Relaxed surfaces of KInSe2 (I4/mcm)

Miller indices refer to the conventional cell with roughly a = 8.1 Å, c = 7.0 Å. A slab's termination, or an adsorbate's site, needn't be the most stable one. Unless it was free, the lattice is the bulk crystal's, which may come from another functional.

A (110) slab (6 In, 6 K and 12 Se atoms), relaxed in r2SCAN+rVV10:
24
Lattice="6.6479 0 0 -3.058 5.9029 0 0 0 32.5999" pbc="T T F"
K 0.897 1.476 8.08
Se 4.221 1.476 8.608
In 5.059 2.969 10.606
Se 1.01 3.384 10.627
Se -2.273 5.47 10.627
In 0.326 5.885 10.606
Se 4.221 1.476 12.578
K 0.897 1.476 13.455
K 2.692 4.427 13.461
Se -0.631 4.427 14.333
In 3.32 0 16.3
Se 5.899 0.452 16.3
Se 2.544 2.5 16.3
In -1.525 2.951 16.3
Se -0.631 4.427 18.267
K 0.897 1.476 19.145
K 2.692 4.427 19.139
Se 4.221 1.476 20.022
In 5.059 2.969 21.994
Se 1.01 3.384 21.973
Se -2.273 5.47 21.973
In 0.326 5.885 21.994
Se 4.221 1.476 23.992
K 0.897 1.476 24.519

A (110) slab (6 In, 6 K and 12 Se atoms), relaxed in r2SCAN+rVV10 with the first 11 atoms held:
24
Lattice="6.6479 0 0 -3.058 5.9029 0 0 0 31.7271" pbc="T T F"
Se 4.221 1.476 12.587
K 0.897 1.476 13.46
K 2.692 4.427 13.46
Se -0.631 4.427 14.333
In 3.324 0 16.3
Se 5.902 0.454 16.3
Se 2.541 2.498 16.3
In -1.529 2.951 16.3
Se -0.631 4.427 18.267
K 0.897 1.476 19.14
K 2.692 4.427 19.14
K 0.897 1.476 7.96
K 2.692 4.427 7.96
Se 4.221 1.476 8.52
Se 1.052 3.404 10.541
Se -2.315 5.451 10.541
In 3.335 0.018 10.637
In 5.108 2.933 10.637
Se 4.221 1.476 19.904
In 3.327 0.005 21.947
In 5.116 2.946 21.947
Se 1.032 3.415 21.866
Se -2.295 5.439 21.866
Se 4.221 1.476 23.846

A (100) slab (6 In, 6 K and 12 Se atoms), relaxed in r2SCAN+rVV10:
24
Lattice="6.9088 0 0 0 8.0327 0 0 0 26.3746" pbc="T T F"
Se 3.454 2.564 7.756
Se 0 5.469 7.756
In 1.727 4.016 9.054
In 5.182 4.016 9.054
K 1.727 0 9.256
K 5.182 0 9.256
Se 0 2.611 10.462
Se 3.454 5.422 10.462
Se 3.454 1.405 11.815
Se 0 6.627 11.815
In 1.727 0 13.187
In 5.182 0 13.187
K 1.727 4.016 13.187
K 5.182 4.016 13.187
Se 0 1.405 14.56
Se 3.454 6.627 14.56
Se 3.454 2.611 15.912
Se 0 5.422 15.912
K 1.727 0 17.119
K 5.182 0 17.119
In 1.727 4.016 17.321
In 5.182 4.016 17.321
Se 0 2.564 18.619
Se 3.454 5.469 18.619

A (301) slab (10 In, 10 K and 20 Se atoms), relaxed in r2SCAN+rVV10:
40
Lattice="8.0327 0 0 -4.0164 11.1143 0 0 0 28.1404" pbc="T T F"
K 4.176 6.033 7.559
Se 6.444 0.799 7.757
Se -1.194 5.297 8.98
Se -2.647 8.787 9.001
In -0.908 2.872 9.097
In 3.925 10.851 9.607
K 3.84 0.193 9.659
Se 1.182 1.896 10.338
Se 2.566 5.676 10.298
K -0.061 7.734 10.936
In 4.019 7.738 10.996
Se 5.425 2.427 11.54
Se 2.532 9.804 11.571
In 4.021 4.541 12.12
K 0.009 4.571 12.21
Se -1.401 10.303 12.772
Se 5.404 6.632 12.903
K 0.009 1.276 13.423
In 4.007 1.291 13.476
Se 2.645 3.42 14.064
Se 1.371 7.058 14.076
In 0.009 9.187 14.665
K 4.007 9.202 14.718
Se -1.388 3.846 15.237
Se 5.417 0.175 15.369
K 4.007 5.907 15.93
In -0.004 5.937 16.02
Se 1.485 0.674 16.569
Se -1.409 8.051 16.6
In -0.003 2.739 17.145
K 4.078 2.743 17.204
Se 1.45 4.802 17.842
Se 2.835 8.582 17.802
K 0.176 10.285 18.481
In 4.108 10.742 18.534
In 4.925 7.606 19.044
Se 6.664 1.69 19.139
Se 5.21 5.181 19.161
Se -2.428 9.678 20.384
K -0.16 4.445 20.582

A (211) slab (8 In, 8 K and 16 Se atoms), relaxed in r2SCAN+rVV10:
32
Lattice="6.6479 0 0 -1.263 10.5196 0 0 0 26.7153" pbc="T T F"
K 2.906 7.05 7.776
Se 0.658 1.174 8.056
In 3.11 1.78 8.47
Se 4.125 4.003 8.483
Se -0.573 7.255 8.495
Se 2.773 10.007 9.174
K 0.781 4.39 9.344
In 0.174 9.587 9.364
K 5.771 1.864 11
In 5.15 7.074 10.959
Se 2.559 6.738 11.195
Se 2.413 2.3 11.728
Se -0.655 9.382 11.836
Se 5.911 4.979 12.321
In 3.323 4.617 12.503
K 2.681 9.856 12.563
In 1.53 2.1 14.212
K 0.909 7.38 14.153
Se 5.59 1.738 14.394
Se 4.245 7.854 14.879
Se 2.44 4.416 14.988
Se 1.031 10.498 15.52
K 5.73 4.852 15.716
In 5.088 10.162 15.757
K 4.072 2.326 17.371
In 3.416 7.649 17.352
Se 0.817 7.229 17.541
Se 0.728 2.714 18.232
In 1.743 4.936 18.246
Se 4.163 9.981 18.221
Se 4.195 5.543 18.659
K 0.684 10.186 18.94
